Relaxed crystal structures

Cs2Au2Se3 (C2/c), relaxed in r2SCAN+rVV10:
{"group": "C2/c", "cell": {"a": 9.66, "b": 13.327, "c": 7.181, "beta": 89.59}, "sites": [["Cs", "8f", 0.228, 0.3929, 0.1348], ["Au", "8f", 0.0663, 0.2018, 0.4564], ["Se", "4e", 0, 0.0672, 0.25], ["Se", "8f", 0.1105, 0.3413, 0.6649]]}

CsNi2AuSe4 (Cmmm), relaxed in r2SCAN+rVV10:
{"group": "Cmmm", "cell": {"a": 5.614, "b": 11.564, "c": 6.834}, "sites": [["Cs", "2d", 0, 0, 0.5], ["Au", "2b", 0.5, 0, 0], ["Ni", "4e", 0.25, 0.25, 0], ["Se", "8n", 0, 0.333, 0.2293]]}

CsPt2AuSe4 (Cmmm), relaxed in r2SCAN+rVV10:
{"group": "Cmmm", "cell": {"a": 6.606, "b": 11.038, "c": 6.784}, "sites": [["Cs", "2d", 0, 0, 0.5], ["Au", "2b", 0.5, 0, 0], ["Pt", "4e", 0.25, 0.25, 0], ["Se", "8n", 0, 0.3262, 0.2369]]}
